Relaxed structures: P63mc MgTe(10-10) on P63mc CdS(11-20)

3 cells of MgTe(10-10) on 2 of CdS(11-20), with [0001] along [1-100]; the film is strained by −1.0% and −3.4% in the plane and +2.2% along its normal. The learned potential PET-MAD placed the film on the substrate, for up to three pairs of terminations. DFT then relaxed up to 6 Å on each side of the interface, with the rest of the substrate held and the rest of the film rigid, and the same atoms of each slab alone.

The interface (36 Cd, 30 Mg, 36 S and 30 Te atoms), relaxed in r2SCAN+rVV10:
132
Lattice="0 7.1867 0 -13.5215 0 0 0 0 50.4" pbc="T T F"
S -12.779 2.268 6.893
S -6.018 2.268 6.893
S -9.399 4.918 6.897
S -2.638 4.918 6.897
Cd -10.474 2.802 7.512
Cd -3.713 2.802 7.512
Cd -7.093 4.382 7.511
Cd -0.332 4.382 7.511
Cd -6.769 1.165 9.014
Cd -0.008 1.165 9.014
Cd -10.15 6.02 9.018
Cd -3.39 6.02 9.018
S -9.335 1.238 9.115
S -2.574 1.238 9.115
S -12.716 5.948 9.114
S -5.955 5.948 9.114
S -12.713 2.373 11.136
S -5.952 2.373 11.136
S -9.332 4.813 11.137
S -2.571 4.813 11.137
Cd -10.165 2.417 11.207
Cd -3.404 2.417 11.207
Cd -6.784 4.767 11.208
Cd -0.023 4.767 11.208
Cd -13.519 1.198 13.233
S -9.299 1.198 13.233
Cd -6.758 1.198 13.233
S -2.538 1.198 13.233
S -12.679 5.989 13.233
Cd -10.138 5.989 13.233
S -5.918 5.989 13.233
Cd -3.378 5.989 13.233
S -12.679 2.396 15.308
Cd -10.138 2.396 15.308
S -5.918 2.396 15.308
Cd -3.378 2.396 15.308
Cd -13.519 4.791 15.308
S -9.299 4.791 15.308
Cd -6.758 4.791 15.308
S -2.538 4.791 15.308
Cd -13.519 1.198 17.383
S -9.299 1.198 17.383
Cd -6.758 1.198 17.383
S -2.538 1.198 17.383
S -12.679 5.989 17.383
Cd -10.138 5.989 17.383
S -5.918 5.989 17.383
Cd -3.378 5.989 17.383
Cd -10.179 2.363 19.437
S -12.707 2.479 19.417
S -5.955 2.453 19.449
Cd -3.421 2.452 19.36
Cd -6.844 4.83 19.445
S -9.373 4.758 19.506
S -2.55 4.817 19.459
Cd -0.004 4.875 19.5
S -2.52 1.114 21.34
S -9.342 0.989 21.41
Cd -0.003 1.373 21.544
Cd -3.523 5.978 21.526
S -6.044 6.118 21.471
S -12.603 6.187 21.47
Cd -6.839 1.327 21.563
Cd -10.101 5.736 21.775
Cd -3.512 2.706 22.882
Cd -10.347 2.11 23.367
S -5.918 2.682 23.502
S -12.811 2.775 23.515
Cd -0.197 5.203 23.469
S -2.68 4.857 23.568
Cd -6.758 5.084 23.689
S -9.269 4.422 23.802
Te -5.251 6.731 25.561
Te -9.696 0.412 25.689
Mg -0.371 2.442 25.712
Te -0.634 6.899 25.73
Mg -5.34 2.296 25.844
Mg -9.564 3.22 26.064
Te -2.862 3.119 26.966
Mg -2.954 5.899 26.963
Mg -11.841 6.503 27.139
Mg -7.493 6.49 27.117
Te -11.959 3.714 27.282
Te -7.232 3.678 27.353
Mg -2.918 2.534 29.747
Te -2.936 6.926 29.652
Mg -11.935 2.679 29.843
Te -11.931 7.12 29.831
Te -7.443 7.089 29.806
Mg -7.437 2.638 29.894
Te -9.686 3.467 31.189
Te -5.178 3.467 31.189
Te -0.671 3.467 31.189
Mg -9.685 6.223 31.167
Mg -5.178 6.223 31.167
Mg -0.671 6.223 31.167
Mg -9.686 2.63 33.843
Mg -5.178 2.63 33.843
Mg -0.671 2.63 33.843
Te -9.685 7.061 33.821
Te -5.178 7.061 33.821
Te -0.671 7.061 33.821
Te -11.939 3.467 35.219
Te -7.432 3.467 35.219
Te -2.925 3.467 35.219
Mg -11.939 6.223 35.198
Mg -7.432 6.223 35.198
Mg -2.924 6.223 35.198
Mg -11.939 2.63 37.873
Mg -7.432 2.63 37.873
Mg -2.925 2.63 37.873
Te -11.939 7.061 37.851
Te -7.432 7.061 37.851
Te -2.925 7.061 37.851
Mg -9.687 6.172 39.16
Mg -5.18 6.172 39.16
Mg -0.673 6.172 39.16
Te -9.686 3.421 39.294
Te -5.178 3.421 39.294
Te -0.671 3.421 39.294
Te -9.683 7.027 41.817
Te -5.175 7.027 41.817
Te -0.668 7.027 41.817
Mg -9.685 2.66 42.038
Mg -5.178 2.66 42.038
Mg -0.67 2.66 42.038
Mg -11.937 5.704 42.615
Mg -7.43 5.704 42.615
Mg -2.923 5.704 42.615
Te -11.939 3.226 43.536
Te -7.432 3.226 43.536
Te -2.925 3.226 43.536

The strained slab of P63mc MgTe(10-10) alone (30 Mg and 30 Te atoms), relaxed in r2SCAN+rVV10:
60
Lattice="0 7.1867 0 -13.5215 0 0 0 0 32" pbc="T T F"
Te -9.683 6.803 6.984
Te -5.176 6.803 6.984
Te -0.669 6.803 6.984
Mg -9.682 2.095 7.904
Mg -5.174 2.095 7.904
Mg -0.667 2.095 7.904
Mg -11.936 6.238 8.482
Mg -7.429 6.238 8.482
Mg -2.922 6.238 8.482
Te -11.934 3.418 8.703
Te -7.427 3.418 8.703
Te -2.92 3.418 8.703
Te -11.937 6.998 11.227
Te -7.43 6.998 11.227
Te -2.923 6.998 11.227
Mg -11.939 2.561 11.36
Mg -7.432 2.561 11.36
Mg -2.924 2.561 11.36
Mg -9.683 6.208 12.648
Mg -5.176 6.208 12.648
Mg -0.669 6.208 12.648
Te -9.684 3.452 12.669
Te -5.177 3.452 12.669
Te -0.669 3.452 12.669
Mg -9.684 2.615 15.323
Mg -5.177 2.615 15.323
Mg -0.669 2.615 15.323
Te -9.684 7.046 15.301
Te -5.176 7.046 15.301
Te -0.669 7.046 15.301
Te -11.937 3.452 16.699
Te -7.43 3.452 16.699
Te -2.923 3.452 16.699
Mg -11.937 6.208 16.678
Mg -7.43 6.208 16.678
Mg -2.922 6.208 16.678
Te -11.937 7.046 19.332
Te -7.43 7.046 19.332
Te -2.923 7.046 19.332
Mg -11.937 2.615 19.353
Mg -7.43 2.615 19.353
Mg -2.923 2.615 19.353
Mg -9.685 6.156 20.64
Mg -5.178 6.156 20.64
Mg -0.671 6.156 20.64
Te -9.684 3.405 20.775
Te -5.177 3.405 20.775
Te -0.669 3.405 20.775
Te -9.681 7.012 23.298
Te -5.173 7.012 23.298
Te -0.666 7.012 23.298
Mg -9.683 2.645 23.518
Mg -5.176 2.645 23.518
Mg -0.668 2.645 23.518
Mg -11.935 5.689 24.095
Mg -7.428 5.689 24.095
Mg -2.921 5.689 24.095
Te -11.937 3.21 25.016
Te -7.43 3.21 25.016
Te -2.923 3.21 25.016
